Relaxed structures: In0.25Ga0.75As0.6875Sb0.3125/AlAs0.5625Sb0.4375 on InP(001)

Each layer is strained to the substrate's lattice, and an alloy is one quasirandom cell.

A superlattice of the two layers (Al24As33Ga19In5Sb15), relaxed in r2SCAN:
96
Lattice="8.3226 0 0 0 8.3226 0 0 0 35.3755" pbc="T T T"
Ga 8.243 4.148 0.739
In 8.295 0.005 0.761
Ga 4.18 0.077 0.797
Ga 4.236 4.077 0.76
As 2.173 0.025 2.234
Sb 2.086 4.142 2.239
As 6.23 4.145 2.228
As 6.141 0.015 2.297
Ga 2.111 1.979 3.722
Ga 6.205 2.086 3.682
Ga 6.191 6.235 3.661
Ga 2.125 6.348 3.664
As 0.001 2.036 5.001
As 0.019 6.281 4.967
As 4.129 6.263 5.125
As 4.15 2.056 5.155
In 0.127 4.16 6.52
Ga 4.071 4.171 6.493
In 0.02 8.316 6.633
Ga 4.151 8.305 6.593
Sb 6.144 4.228 8.05
As 6.129 8.259 8.048
As 2.225 4.139 8.127
As 2.206 0.013 8.154
Ga 2.153 6.227 9.511
Ga 2.239 2.087 9.607
Ga 6.179 6.353 9.552
In 6.106 1.978 9.66
Sb 8.32 6.214 11.036
Sb 0.099 2.12 11.139
Sb 4.165 6.281 11.204
As 4.077 2.035 11.303
Ga 4.235 4.09 12.67
Ga 8.213 4.189 12.7
Ga 4.113 0.061 12.822
In 0.041 8.299 12.866
Sb 2.076 4.181 14.165
As 6.215 4.15 14.178
As 6.135 0.015 14.277
As 2.184 0.004 14.375
Ga 6.212 2.096 15.644
Ga 6.198 6.234 15.636
Ga 2.1 2.067 15.718
Ga 2.112 6.276 15.739
As 8.307 2.094 17.035
As 8.301 6.236 17.05
As 4.169 2.113 17.108
As 4.174 6.218 17.123
Al 0.054 0.02 18.385
Al 4.092 0.006 18.439
Al 8.309 4.145 18.456
Al 4.172 4.162 18.531
As 2.053 0.018 19.845
Sb 6.256 0.013 19.945
As 2.052 4.15 19.853
As 6.268 4.143 19.922
Al 1.998 6.242 21.211
Al 2.063 2.09 21.276
Al 6.35 6.133 21.389
Al 6.249 2.181 21.45
As 4.094 2.104 22.75
As 0.058 2.1 22.758
As 0.076 6.225 22.77
Sb 4.112 6.229 22.807
Al 0.1 0.01 24.145
Al 0.116 4.154 24.169
Al 4.048 0.134 24.258
Al 4.031 4.036 24.285
As 2.035 0.041 25.704
Sb 6.274 0.047 25.708
As 2.033 4.12 25.715
Sb 6.271 4.118 25.718
Al 2.067 6.229 27.046
Al 1.974 2.094 27.167
Al 6.237 6.249 27.264
Al 6.377 2.077 27.389
As 0.086 2.103 28.781
Sb 4.106 2.086 28.763
Sb 0.065 6.227 28.773
Sb 4.081 6.226 28.768
Al 0.137 0.116 30.24
Al 0.038 4.052 30.322
Al 4.003 0 30.362
Al 4.13 4.149 30.407
Sb 6.273 0.026 31.725
As 6.264 4.109 31.723
As 2.024 0.035 31.847
As 2.06 4.122 31.796
Al 6.359 6.128 33.151
Al 1.968 6.211 33.159
Al 2.079 2.109 33.275
Al 6.232 2.167 33.273
As 8.302 2.178 34.626
As 8.309 6.136 34.631
Sb 4.177 6.238 34.643
As 4.172 2.083 34.682
